Relaxed point defects in AlGa4N5 (I-4m2)

Each is one defect in a periodic cell, named by the atoms that it adds and removes. Nearby atoms may have rearranged, and its site needn't be the most stable one. Unless it was free, the lattice is the bulk crystal's, which may come from another functional.

Al in place of one N atom (Al10Ga36N44, charge +3, atomic moments summing to 0.6 μB), loosely relaxed in r2SCAN+rVV10:
90
Lattice="9.474 0 0 0 9.474 0 4.737 4.737 11.1456" pbc="T T T"
Al 9.472 3.139 0.012
Al 3.144 6.289 0.011
Al 6.33 6.289 0.012
Al 3.144 9.473 0.014
Al 6.331 9.472 0.013
N 3.175 1.569 1.023
N 6.31 1.569 1.023
N 9.476 1.554 1.034
N 3.163 4.722 1.032
N 6.321 4.72 1.033
N 9.475 4.73 1.027
N 3.159 7.877 1.018
N 6.323 7.878 1.022
N 9.475 7.875 1.023
Ga 1.608 1.543 2.127
Ga 7.875 1.543 2.132
Ga 1.586 4.737 2.147
Ga 1.581 7.852 2.15
Ga 4.74 7.883 2.149
Ga 4.744 1.569 2.165
Ga 4.742 4.721 2.165
Ga 7.896 4.733 2.153
Ga 7.901 7.855 2.157
N 1.637 3.14 3.245
N 4.747 3.142 3.304
N 7.864 3.133 3.259
N 1.577 6.286 3.317
N 4.737 6.31 3.277
N 7.898 6.286 3.318
N 1.622 9.442 3.264
N 7.875 9.448 3.278
N 4.749 9.459 3.285
Ga 9.495 2.954 4.178
Ga 9.492 9.442 4.3
Ga 3.174 3.147 4.406
Ga 6.318 3.145 4.413
Ga 3.18 6.321 4.397
Ga 6.293 6.321 4.397
Ga 9.473 6.302 4.403
Ga 3.184 9.426 4.393
Ga 6.309 9.43 4.404
N 3.192 4.731 5.526
N 6.278 4.732 5.528
N 3.17 11.025 5.534
N 6.315 11.026 5.545
N 9.471 4.608 5.62
N 3.16 7.878 5.556
N 6.312 7.877 5.557
N 9.474 7.914 5.551
Al 9.448 3.089 6.695
Ga 4.734 4.736 6.69
Ga 7.729 4.899 6.686
Ga 11.206 4.884 6.679
Ga 4.736 7.873 6.685
Ga 7.882 7.887 6.672
Ga 11.062 7.88 6.67
Ga 4.742 11.021 6.7
Ga 7.732 10.891 6.774
Ga 11.23 10.89 6.754
N 4.737 6.301 7.82
N 11.055 6.34 7.84
N 7.889 6.351 7.845
N 4.734 9.451 7.818
N 4.732 12.615 7.8
N 10.981 12.646 7.777
N 7.94 12.682 7.81
N 7.875 9.403 7.872
N 11.058 9.41 7.857
Ga 6.294 6.323 8.981
Ga 9.473 6.321 8.97
Ga 12.651 6.32 8.974
Ga 6.279 9.435 8.995
Ga 9.47 9.442 8.98
Ga 12.662 9.437 8.99
Ga 6.28 12.631 8.983
Ga 12.659 12.626 8.976
Ga 9.465 12.63 9.195
N 6.319 4.727 10.089
N 12.624 4.723 10.08
N 9.476 4.764 10.133
N 6.309 7.878 10.12
N 9.476 7.882 10.102
N 12.638 7.877 10.112
N 6.32 11.045 10.079
N 9.474 11.01 10.124
N 12.622 11.045 10.074
Al 7.898 7.883 11.144
Al 11.054 7.883 11.144
Al 4.734 11.041 11.132
Al 4.735 14.194 11.139

Al in place of one N atom (Al10Ga36N44, charge +1, atomic moments summing to 0.6 μB), loosely relaxed in r2SCAN+rVV10:
90
Lattice="9.474 0 0 0 9.474 0 4.737 4.737 11.1456" pbc="T T T"
Al 0.02 6.315 0.006
N 3.111 1.582 1.039
N 6.23 1.584 0.973
N 9.501 1.58 1.01
N 3.134 4.743 1.023
N 6.298 4.74 1.034
N 3.138 7.889 1.02
N 6.299 7.893 1.032
N 9.474 4.73 1.057
N 9.475 7.9 1.056
Ga 7.846 1.578 1.916
Ga 4.7 4.761 2.146
Ga 4.702 7.871 2.144
Ga 1.557 1.577 2.205
Ga 4.684 1.582 2.16
Ga 1.58 4.745 2.182
Ga 7.876 4.745 2.153
Ga 1.585 7.882 2.178
Ga 7.878 7.888 2.153
N 7.754 9.532 3.247
N 7.761 3.097 3.256
N 1.557 3.164 3.33
N 4.626 3.177 3.271
N 1.592 6.315 3.315
N 4.735 6.317 3.309
N 7.899 6.316 3.313
N 1.572 9.46 3.317
N 4.627 9.458 3.266
Ga 6.112 3.301 4.412
Ga 6.313 6.313 4.432
Ga 9.493 6.318 4.43
Ga 6.111 9.322 4.406
Al 7.886 11.043 4.407
Ga 3.11 3.158 4.484
Ga 9.543 3.252 4.521
Ga 3.163 6.316 4.452
Ga 9.573 9.393 4.522
Ga 3.116 9.476 4.48
N 6.323 11.048 5.406
N 3.165 4.745 5.586
N 6.311 4.764 5.585
N 9.505 4.8 5.614
N 9.508 7.836 5.608
N 3.168 7.888 5.584
N 6.311 7.864 5.584
N 3.115 11.053 5.613
Ga 4.731 4.747 6.729
Ga 7.906 4.736 6.715
Ga 4.733 7.88 6.73
Ga 7.91 7.904 6.708
Ga 4.777 11.051 6.69
Ga 11.089 4.752 6.758
Ga 11.091 7.876 6.754
Ga 8.549 11.072 6.871
Ga 11.016 11.051 6.867
N 7.888 6.322 7.827
N 4.786 9.48 7.81
N 7.956 9.469 7.827
N 4.786 12.622 7.812
N 7.952 12.654 7.845
N 4.728 6.313 7.852
N 11.063 6.315 7.877
N 11.143 9.404 7.919
N 11.142 12.699 7.924
Ga 6.366 9.494 8.93
Ga 6.362 12.616 8.938
Ga 6.319 6.316 8.961
Ga 9.462 6.318 8.967
Ga 12.637 6.317 9
Ga 9.524 9.451 8.99
Ga 12.708 9.467 8.993
Ga 12.708 12.639 8.996
Ga 9.525 12.665 8.999
N 6.319 4.726 10.084
N 12.649 4.744 10.142
N 9.455 4.754 10.12
N 6.321 7.91 10.079
N 9.453 7.887 10.113
N 12.648 7.891 10.139
N 6.322 11.053 10.093
N 9.486 11.055 10.106
N 12.663 11.052 10.123
Al 7.877 4.739 11.139
Al 4.764 7.91 11.128
Al 7.876 7.896 11.137
Al 11.03 7.915 11.113
Al 7.894 11.053 11.122
Al 11.064 11.053 11.131
Al 4.764 14.197 11.132
Al 11.033 14.196 11.118

Al in place of one N atom (Al10Ga36N44, charge -1, atomic moments summing to 0.7 μB), loosely relaxed in r2SCAN+rVV10:
90
Lattice="9.474 0 0 0 9.474 0 4.737 4.737 11.1456" pbc="T T T"
Al 0.007 3.17 0.008
Al 9.478 6.328 0.025
Al 0.011 9.467 0.001
N 6.21 1.573 0.931
N 3.103 1.572 1.026
N 9.473 1.582 1.021
N 6.309 4.748 1.02
N 3.146 4.759 0.99
N 3.13 7.89 1.02
N 6.306 7.893 1.031
N 9.466 4.742 1.058
N 9.466 7.911 1.068
Ga 7.803 1.583 1.938
Ga 4.68 1.577 2.145
Ga 4.707 4.768 2.124
Ga 4.705 7.875 2.139
Ga 1.541 1.593 2.228
Ga 7.882 4.724 2.195
Ga 1.593 4.765 2.169
Ga 1.572 7.92 2.208
Ga 7.882 7.937 2.2
N 7.67 3.09 3.209
N 4.627 3.189 3.224
N 4.637 9.452 3.249
N 7.723 9.58 3.243
N 1.637 3.217 3.262
N 1.596 6.332 3.309
N 4.738 6.318 3.303
N 7.902 6.33 3.316
N 1.567 9.479 3.342
Ga 6.105 3.299 4.373
Ga 6.32 6.326 4.436
Ga 9.499 6.314 4.446
Ga 6.138 9.372 4.397
Al 7.947 11.111 4.424
Ga 3.144 3.15 4.46
Ga 3.161 6.32 4.451
Ga 3.132 9.49 4.472
Ga 9.813 3.058 4.717
Ga 9.682 9.57 4.801
N 6.284 11.083 5.374
N 3.178 4.747 5.582
N 6.307 4.763 5.573
N 9.521 4.793 5.601
N 9.517 7.816 5.634
N 3.176 7.891 5.587
N 6.311 7.885 5.581
N 3.24 11.056 5.592
Ga 4.74 4.747 6.724
Ga 7.927 4.681 6.681
Ga 11.083 4.747 6.747
Ga 4.74 7.892 6.727
Ga 7.917 7.884 6.714
Ga 4.818 11.061 6.68
Ga 10.984 11.078 6.669
Ga 11.09 7.881 6.762
Ga 8.343 10.924 6.807
N 7.88 6.276 7.823
N 4.783 9.485 7.825
N 4.782 12.63 7.821
N 7.924 12.597 7.835
N 4.733 6.318 7.852
N 11.076 6.31 7.888
N 7.904 9.385 7.929
N 11.124 9.447 7.892
N 11.124 12.666 7.892
Ga 6.352 12.617 8.947
Ga 9.51 12.63 8.95
Ga 6.321 6.306 8.966
Ga 9.459 6.305 8.96
Ga 12.644 6.319 9.004
Ga 6.329 9.466 8.986
Ga 9.522 9.454 8.983
Ga 12.681 9.487 8.974
Ga 12.684 12.629 8.972
N 6.306 4.723 10.097
N 9.445 4.725 10.095
N 12.644 4.735 10.13
N 6.298 7.882 10.114
N 9.453 7.879 10.109
N 12.645 7.903 10.132
N 6.303 11.056 10.11
N 9.486 11.057 10.103
N 12.66 11.061 10.122
Al 7.873 4.734 11.137
Al 7.875 7.891 11.139
Al 11.028 7.916 11.109
Al 7.892 11.064 11.113
Al 11.065 11.059 11.131
Al 11.023 14.184 11.101
